Relaxed point defects in Ag2GeSeS2 (Cmc21)

Each is one defect in a periodic cell, named by the atoms that it adds and removes. Nearby atoms may have rearranged, and its site needn't be the most stable one. Unless it was free, the lattice is the bulk crystal's, which may come from another functional.

Cr in place of one Ag atom (Ag15CrGe8S16Se8, charge +3, atomic moments summing to 1.8 μB), loosely relaxed in r2SCAN:
48
Lattice="0 7.1092 -6.6564 0 7.1092 6.6564 11.9394 0 0" pbc="T T T"
Se 6.015 8.14 -4.433
S 1.831 8.504 -4.403
S 10.055 8.525 -4.195
S 4.109 4.869 -4.149
S 7.88 4.91 -4.147
Ge 11.898 9.586 -3.66
Ge 5.978 5.869 -3.577
Ag 2.049 6.184 -3.388
Ag 9.964 6.151 -3.366
Ag 4.016 9.581 -3.363
Ag 7.973 9.675 -3.265
Se 0.088 9.68 -1.187
Se 11.927 2.481 -1.075
Se 5.966 5.991 -1.109
S 7.686 2.213 -0.897
S 10.074 5.72 -0.88
S 1.883 5.753 -0.903
S 4.105 9.308 -0.876
S 3.989 2.042 -0.782
S 7.846 9.266 -0.813
S 10.049 12.909 -0.834
S 1.937 13.041 -0.703
Ge 0.026 4.791 -0.257
Ge 5.95 8.268 -0.266
Ge 11.929 11.936 -0.258
Ge 5.941 1.049 -0.226
Cr 1.951 1.107 -0.053
Ag 3.942 4.511 -0.068
Ag 2.028 8.101 -0.058
Ag 9.794 1.08 -0.032
Ag 7.993 4.551 -0.018
Ag 9.932 8.062 -0.013
Ag 7.994 11.621 0.035
Ag 4.014 11.651 0.008
Se 0.04 4.74 2.215
Se 5.95 8.16 2.216
Se 0.032 11.751 2.195
S 1.873 8.439 2.448
S 4.085 4.853 2.451
S 7.841 4.891 2.46
S 10.078 8.473 2.475
Ge 5.948 5.877 3.016
Ge 0.029 9.456 3.016
Ag 9.869 6.123 3.33
Ag 7.973 9.639 3.273
Ag 2.116 6.133 3.429
Ag 3.931 9.63 3.358
Se 6 5.948 5.511

Cr in place of one Ag atom (Ag15CrGe8S16Se8, charge +1, atomic moments summing to 3.3 μB), loosely relaxed in r2SCAN:
48
Lattice="0 7.1092 -6.6564 0 7.1092 6.6564 11.9394 0 0" pbc="T T T"
Se 6.003 8.172 -4.461
S 1.8 8.436 -4.261
S 4.109 4.917 -4.2
S 10.048 8.495 -4.185
S 7.837 4.9 -4.145
Ge 5.972 5.908 -3.6
Ge 11.886 9.536 -3.636
Ag 3.977 9.564 -3.384
Ag 2.014 6.081 -3.342
Ag 9.923 6.125 -3.341
Ag 7.964 9.681 -3.29
Se 0.091 9.659 -1.16
Se 0.058 2.448 -1.104
Se 5.912 6.004 -1.13
S 4.057 2.063 -0.893
S 7.761 2.227 -0.851
S 10.093 5.745 -0.851
S 4.096 9.311 -0.876
S 1.873 5.743 -0.849
S 7.83 9.275 -0.821
S 10.075 12.894 -0.84
S 1.885 13.033 -0.728
Ge 5.983 1.095 -0.267
Ge 0.01 4.744 -0.268
Ge 5.95 8.276 -0.289
Ge 11.927 11.903 -0.243
Cr 2.089 1.066 0.045
Ag 9.885 1.069 -0.041
Ag 3.914 4.461 -0.033
Ag 7.961 4.62 -0.023
Ag 2.021 8.1 -0.02
Ag 9.995 8.139 -0.038
Ag 8.006 11.646 0.023
Ag 3.989 11.684 -0.048
Se 0.027 4.684 2.208
Se 5.945 8.178 2.183
Se 11.932 11.754 2.217
S 4.086 4.875 2.471
S 7.826 4.908 2.474
S 1.861 8.451 2.47
S 10.081 8.479 2.473
Ge 5.952 5.907 3.01
Ge 0.008 9.469 3.039
Ag 9.905 6.117 3.316
Ag 7.955 9.622 3.307
Ag 3.943 9.67 3.261
Ag 2.054 6.126 3.407
Se 6.008 5.977 5.496

Cr in place of one Ag atom (Ag15CrGe8S16Se8, charge -1, atomic moments summing to 3.2 μB), loosely relaxed in r2SCAN:
48
Lattice="0 7.1092 -6.6564 0 7.1092 6.6564 11.9394 0 0" pbc="T T T"
Se 5.98 8.181 -4.468
S 1.896 8.357 -4.38
S 9.993 8.419 -4.298
Se 11.89 4.723 -4.151
S 4.112 4.901 -4.211
S 7.836 4.897 -4.138
Ge 11.931 9.292 -3.705
Ge 5.966 5.905 -3.629
Ag 2.047 6.093 -3.25
Ag 3.884 9.556 -3.335
Ag 7.995 9.655 -3.292
Ag 9.868 6.169 -3.201
Se 0.107 9.573 -1.355
Se 5.917 6.04 -1.146
Se 0.038 2.415 -1.041
S 7.791 2.244 -0.88
S 10.117 12.849 -0.929
S 1.865 13.079 -0.873
S 4.101 2.182 -0.831
S 1.883 5.751 -0.755
S 4.105 9.339 -0.829
S 7.856 9.292 -0.804
S 10.076 5.754 -0.728
Ge 5.984 1.163 -0.287
Ge 5.966 8.307 -0.287
Ge 0.011 4.714 -0.233
Ge 0.063 11.835 -0.19
Ag 9.867 0.954 -0.123
Cr 2.065 1.104 -0.1
Ag 10.122 8.232 -0.102
Ag 3.859 11.762 -0.09
Ag 7.92 4.608 -0.018
Ag 1.94 8.174 -0.028
Ag 8.103 11.678 0.02
Ag 3.947 4.537 0.058
Se 0.008 4.515 2.191
Se 5.915 8.171 2.196
S 10.114 8.499 2.438
S 4.105 4.87 2.542
S 7.828 4.903 2.486
S 1.812 8.501 2.476
Ge 5.968 5.907 3.059
Ge 11.925 9.564 3.113
Ag 1.957 6.088 3.268
Ag 9.961 6.125 3.252
Ag 7.973 9.584 3.26
Ag 3.892 9.663 3.323
Se 6.019 6.007 5.532

Cr in place of one Ag atom (Ag15CrGe8S16Se8, charge +2, atomic moments summing to 2.6 μB), loosely relaxed in r2SCAN:
48
Lattice="0 7.1092 -6.6564 0 7.1092 6.6564 11.9394 0 0" pbc="T T T"
Se 6.01 8.154 -4.443
S 1.834 8.509 -4.413
S 4.103 4.894 -4.162
S 10.067 8.494 -4.182
S 7.844 4.887 -4.139
Ge 11.889 9.573 -3.671
Ge 5.977 5.892 -3.582
Ag 9.924 6.117 -3.359
Ag 2.03 6.182 -3.395
Ag 4.007 9.578 -3.375
Ag 7.976 9.654 -3.274
Se 0.089 9.648 -1.195
Se 11.937 2.448 -1.071
Se 5.941 5.995 -1.114
S 7.722 2.238 -0.853
S 1.886 5.744 -0.906
S 10.108 5.741 -0.866
S 4.087 9.303 -0.881
S 4.005 2.037 -0.798
S 7.825 9.281 -0.805
S 10.086 12.891 -0.841
S 1.932 13.034 -0.721
Ge 0.031 4.775 -0.252
Ge 5.944 8.271 -0.275
Ge 11.933 11.889 -0.253
Ge 5.976 1.072 -0.24
Cr 1.966 1.073 -0.065
Ag 3.932 4.492 -0.054
Ag 9.811 1.047 -0.02
Ag 8 4.614 -0.003
Ag 2.015 8.092 -0.049
Ag 9.948 8.105 -0.021
Ag 4.037 11.659 -0.002
Ag 8.003 11.653 0.034
Se 0.032 4.73 2.218
Se 5.937 8.177 2.199
Se 0.024 11.753 2.208
S 4.08 4.868 2.458
S 7.819 4.884 2.486
S 1.887 8.455 2.454
S 10.087 8.475 2.48
Ge 5.949 5.9 3.007
Ge 0.024 9.452 3.022
Ag 9.866 6.121 3.325
Ag 7.959 9.613 3.307
Ag 2.093 6.152 3.411
Ag 3.941 9.656 3.356
Se 6.005 5.967 5.497

Cr in place of one Ag atom (Ag31CrGe16S32Se16, atomic moments summing to 3.9 μB), relaxed in r2SCAN:
96
Lattice="11.9394 -7.1092 0 -11.9394 -7.1092 0 0 -7.1092 -13.3128" pbc="T T T"
Se 0.005 -16.679 -11.119
Se -5.956 -13.143 -11.109
Se 5.963 -13.135 -11.119
Se -0.003 -9.569 -11.105
S -10.092 -12.878 -10.94
S -4.104 -16.425 -10.823
S 4.107 -16.436 -10.825
S -1.854 -12.866 -10.841
S 1.853 -12.862 -10.827
S 10.072 -12.869 -10.836
S -4.117 -9.316 -10.825
S 4.119 -9.32 -10.837
Ge -0.004 -18.958 -10.287
Ge -5.965 -15.414 -10.26
Ge 5.963 -15.407 -10.265
Ge -0.004 -11.842 -10.261
Ag -2.004 -15.229 -9.991
Ag 2.008 -15.234 -9.994
Ag -8.001 -11.712 -10.02
Ag -3.955 -11.686 -9.99
Ag 3.959 -11.682 -9.993
Ag 7.966 -11.69 -9.993
Ag -2.016 -8.122 -9.994
Ag 2.019 -8.117 -10.016
Se -0.005 -11.76 -7.786
Se -5.975 -8.207 -7.79
Se 5.968 -8.214 -7.787
Se 0.014 -4.658 -7.802
S -1.849 -15.586 -7.494
S 1.862 -15.577 -7.5
S -7.828 -12.03 -7.516
S -4.109 -12.028 -7.495
S 4.113 -12.025 -7.497
S 7.828 -12.025 -7.496
S -1.858 -8.471 -7.5
S 1.863 -8.463 -7.52
Ge 0.01 -16.606 -6.934
Ge -5.971 -13.047 -6.944
Ge 5.97 -13.043 -6.934
Ge 0.005 -9.482 -6.944
Ag -2.006 -13.217 -6.658
Ag 2.003 -13.207 -6.67
Ag -7.978 -9.664 -6.673
Ag -3.966 -9.653 -6.671
Ag 3.955 -9.656 -6.668
Ag 7.979 -9.654 -6.664
Ag -1.999 -6.1 -6.676
Ag 2.007 -6.102 -6.669
Se 0.009 -9.575 -4.471
Se -5.976 -6.017 -4.455
Se 5.965 -6.022 -4.467
Se 0.016 -2.462 -4.453
S -1.851 -12.862 -4.161
S 1.869 -12.864 -4.177
S -7.828 -9.309 -4.171
S -4.11 -9.307 -4.174
S 4.114 -9.324 -4.168
S 7.828 -9.308 -4.168
S 1.862 -5.756 -4.174
S -1.856 -5.749 -4.177
Ge 0.012 -11.846 -3.606
Ge -5.968 -8.29 -3.612
Ge 5.967 -8.292 -3.608
Ge 0.005 -4.735 -3.612
Ag -1.999 -8.12 -3.35
Ag -3.968 -11.681 -3.345
Ag 3.96 -11.677 -3.299
Ag -9.922 -8.119 -3.318
Ag 2.008 -8.128 -3.345
Ag 9.937 -8.124 -3.346
Ag -3.964 -4.572 -3.341
Ag 3.964 -4.568 -3.341
Se 0.061 -11.799 -1.101
Se -5.966 -8.228 -1.133
Se 5.953 -8.207 -1.133
Se 0.016 -4.639 -1.143
S -1.846 -8.49 -0.855
S 4.069 -12.078 -0.799
S -4.111 -12.028 -0.848
S 1.869 -8.466 -0.846
S 10.065 -8.474 -0.846
S -10.096 -8.364 -0.802
S -4.135 -4.916 -0.845
S 4.109 -4.907 -0.84
Ge 0.017 -9.492 -0.272
Ge -5.97 -5.966 -0.264
Ge 5.967 -5.932 -0.281
Ge -0.006 -2.361 -0.272
Ag -3.953 -9.66 -0.007
Ag 3.951 -9.682 -0.014
Cr -9.922 -6.065 -0.035
Ag -2.006 -6.105 -0.034
Ag 2.004 -6.096 -0.011
Ag 9.938 -6.102 -0.025
Ag -3.979 -2.544 -0.009
Ag 3.931 -2.529 -0.031
